Relaxed structures: Fm-3m Pt(111) on P6/mmm YGa2(0001)

9 cells of Pt(111) on 4 of YGa2(0001), with [1-10] along [11-20]; the film is strained by −0.2% and −0.2% in the plane and +0.5% along its normal. The learned potential PET-MAD placed the film on the substrate, for up to three pairs of terminations. DFT then relaxed up to 6 Å on each side of the interface, with the rest of the substrate held and the rest of the film rigid, and the same atoms of each slab alone.

The interface (Ga24Pt54Y12), relaxed in r2SCAN+rVV10:
90
Lattice="8.3276 0 0 -4.1638 7.2119 0 0 0 38.4" pbc="T T F"
Ga 2.077 1.198 7.283
Ga 6.241 1.198 7.283
Ga -0.004 2.399 7.289
Ga 4.16 2.399 7.289
Ga -0.005 4.804 7.283
Ga 4.159 4.804 7.283
Ga -2.086 6.005 7.289
Ga 2.078 6.005 7.289
Y 2.082 3.603 9.103
Y 6.245 3.603 9.103
Y 0 7.209 9.103
Y 4.163 7.209 9.103
Ga 2.081 1.201 11.138
Ga 6.244 1.201 11.138
Ga -0.001 4.807 11.138
Ga 4.163 4.807 11.138
Ga -0.001 2.402 11.153
Ga 4.163 2.402 11.153
Ga -2.083 6.008 11.153
Ga 2.081 6.008 11.153
Y -2.086 3.612 13.173
Y 2.09 3.609 13.168
Y -4.159 7.202 13.173
Y -0.002 7.211 13.163
Ga 2.093 1.194 15.129
Ga 6.243 1.199 15.103
Ga -0.001 4.821 15.119
Ga 4.171 4.809 15.172
Ga 0.011 2.404 15.25
Ga 4.173 2.409 15.333
Ga 2.098 6.004 15.324
Ga -2.082 6.003 15.369
Y 4.188 0.009 17.368
Y -0.029 0.129 17.398
Y -1.976 3.516 17.397
Y 2.009 3.565 17.383
Pt 0.175 4.133 19.545
Pt 1.578 1.697 19.552
Pt 4.365 1.747 19.597
Pt 7.131 1.712 19.564
Pt 1.622 6.51 19.584
Pt -1.214 6.517 19.715
Pt 3 4.137 19.813
Pt 5.726 4.144 19.885
Pt 4.37 6.491 19.893
Pt 2.979 0.922 22.008
Pt 5.756 0.91 21.969
Pt -1.155 3.301 22.035
Pt 1.577 3.309 22.014
Pt 0.217 5.717 21.992
Pt 0.204 0.932 22.053
Pt 4.366 3.296 22.114
Pt 2.959 5.726 22.119
Pt -2.547 5.727 22.161
Pt 4.417 0.085 24.305
Pt 7.184 0.094 24.346
Pt 0.256 2.489 24.319
Pt 3.02 2.48 24.334
Pt 5.814 2.475 24.327
Pt -1.117 4.885 24.342
Pt 1.631 4.887 24.339
Pt 1.645 0.097 24.356
Pt 4.414 4.887 24.382
Pt 1.747 1.624 26.599
Pt 4.522 1.624 26.599
Pt 7.298 1.624 26.599
Pt 0.359 4.028 26.599
Pt 3.135 4.028 26.599
Pt 5.91 4.028 26.599
Pt -1.029 6.432 26.599
Pt 1.747 6.432 26.599
Pt 4.522 6.432 26.599
Pt 0.359 0.823 28.859
Pt 3.135 0.823 28.859
Pt 5.911 0.823 28.859
Pt -1.028 3.227 28.859
Pt 1.747 3.227 28.859
Pt 4.523 3.227 28.859
Pt -2.416 5.631 28.859
Pt 0.359 5.631 28.859
Pt 3.135 5.631 28.859
Pt 1.748 0.025 31.157
Pt 4.524 0.025 31.157
Pt 7.3 0.025 31.157
Pt 0.36 2.429 31.157
Pt 3.136 2.429 31.157
Pt 5.912 2.429 31.157
Pt -1.028 4.833 31.157
Pt 1.748 4.833 31.157
Pt 4.524 4.833 31.157

The strained slab of Fm-3m Pt(111) alone (Pt54), relaxed in r2SCAN+rVV10:
54
Lattice="8.3276 0 0 -4.1638 7.2119 0 0 0 25.6" pbc="T T F"
Pt 1.388 1.842 7.126
Pt 4.164 1.842 7.126
Pt 6.94 1.842 7.126
Pt 0 4.246 7.126
Pt 2.776 4.246 7.126
Pt 5.552 4.246 7.126
Pt -1.388 6.65 7.126
Pt 1.388 6.65 7.126
Pt 4.164 6.65 7.126
Pt 0.079 0.994 9.424
Pt 2.855 0.994 9.424
Pt 5.631 0.994 9.424
Pt -1.309 3.398 9.424
Pt 1.467 3.398 9.424
Pt 4.243 3.398 9.424
Pt -2.697 5.802 9.424
Pt 0.079 5.802 9.424
Pt 2.855 5.802 9.424
Pt 1.536 0.152 11.675
Pt 4.312 0.152 11.675
Pt 7.088 0.152 11.675
Pt 0.148 2.556 11.675
Pt 2.924 2.556 11.675
Pt 5.7 2.556 11.675
Pt -1.24 4.96 11.675
Pt 1.536 4.96 11.675
Pt 4.312 4.96 11.675
Pt 1.621 1.705 13.929
Pt 4.397 1.705 13.929
Pt 7.173 1.705 13.929
Pt 0.233 4.109 13.929
Pt 3.009 4.109 13.929
Pt 5.785 4.109 13.929
Pt -1.155 6.513 13.929
Pt 1.621 6.513 13.929
Pt 4.397 6.513 13.929
Pt 0.234 0.904 16.189
Pt 3.01 0.904 16.189
Pt 5.786 0.904 16.189
Pt -1.154 3.308 16.189
Pt 1.622 3.308 16.189
Pt 4.398 3.308 16.189
Pt -2.542 5.712 16.189
Pt 0.234 5.712 16.189
Pt 3.01 5.712 16.189
Pt 1.623 0.107 18.487
Pt 4.399 0.107 18.487
Pt 7.175 0.107 18.487
Pt 0.235 2.511 18.487
Pt 3.011 2.511 18.487
Pt 5.787 2.511 18.487
Pt -1.153 4.915 18.487
Pt 1.623 4.915 18.487
Pt 4.399 4.915 18.487

The interface (Ga24Pt54Y12), relaxed in r2SCAN+rVV10:
90
Lattice="8.3276 0 0 -4.1638 7.2119 0 0 0 38.4" pbc="T T F"
Y 2.074 3.603 7.405
Y 6.237 3.603 7.405
Y -0.008 7.209 7.405
Y 4.155 7.209 7.405
Ga 2.079 1.2 9.3
Ga 6.243 1.2 9.3
Ga -0.002 2.401 9.307
Ga 4.162 2.401 9.307
Ga -0.003 4.806 9.3
Ga 4.161 4.806 9.3
Ga -2.084 6.006 9.307
Ga 2.08 6.006 9.307
Y 2.081 3.603 11.359
Y 6.245 3.603 11.359
Y -0.001 7.209 11.359
Y 4.163 7.209 11.359
Ga 2.082 1.199 13.36
Ga 6.247 1.204 13.352
Ga -0.004 2.403 13.436
Ga 4.171 2.404 13.418
Ga -0.004 4.801 13.352
Ga 4.169 4.802 13.362
Ga -2.08 5.999 13.418
Ga 2.084 6.006 13.425
Y 2.083 3.606 15.45
Y 4.163 7.207 15.45
Y 6.246 3.604 15.534
Y 0.002 7.208 15.454
Ga 2.081 1.201 17.117
Ga 2.082 6.008 17.128
Ga 6.25 1.182 17.454
Ga 0.036 2.381 17.462
Ga 4.14 2.386 17.457
Ga 0.018 4.811 17.455
Ga 4.138 4.821 17.472
Ga -2.079 6.037 17.457
Pt -2.078 3.602 19.51
Pt 2.085 1.199 19.613
Pt 4.85 1.178 19.603
Pt 7.641 1.185 19.612
Pt 0.712 3.606 19.612
Pt 3.458 3.6 19.613
Pt -3.472 6.022 19.613
Pt -0.678 6.027 19.603
Pt 2.094 6.002 19.619
Pt 0.691 0.4 21.936
Pt 3.477 0.396 21.929
Pt 6.245 0.404 21.934
Pt -0.704 2.81 21.925
Pt 2.08 2.807 21.936
Pt 4.865 2.81 21.92
Pt -2.083 5.198 21.92
Pt 0.69 5.207 21.934
Pt 3.47 5.208 21.941
Pt 0.694 2.002 24.205
Pt 3.467 2.004 24.195
Pt 6.246 2.001 24.201
Pt -0.693 4.406 24.202
Pt 2.081 4.408 24.207
Pt 4.861 4.404 24.199
Pt -2.085 6.812 24.195
Pt 0.691 6.812 24.204
Pt 3.468 6.81 24.207
Pt -0.658 1.179 26.453
Pt 2.118 1.179 26.453
Pt 4.894 1.179 26.453
Pt -2.046 3.584 26.453
Pt 0.73 3.584 26.453
Pt 3.506 3.584 26.453
Pt -3.434 5.987 26.453
Pt -0.658 5.987 26.453
Pt 2.118 5.987 26.453
Pt 0.731 0.378 28.713
Pt 3.507 0.378 28.713
Pt 6.283 0.378 28.713
Pt -0.657 2.782 28.713
Pt 2.119 2.782 28.713
Pt 4.895 2.782 28.713
Pt -2.045 5.186 28.713
Pt 0.731 5.186 28.713
Pt 3.507 5.186 28.713
Pt 0.732 1.985 31.012
Pt 3.508 1.985 31.012
Pt 6.284 1.985 31.012
Pt -0.656 4.389 31.012
Pt 2.12 4.389 31.012
Pt 4.896 4.389 31.012
Pt -2.044 6.793 31.012
Pt 0.732 6.793 31.012
Pt 3.508 6.793 31.012
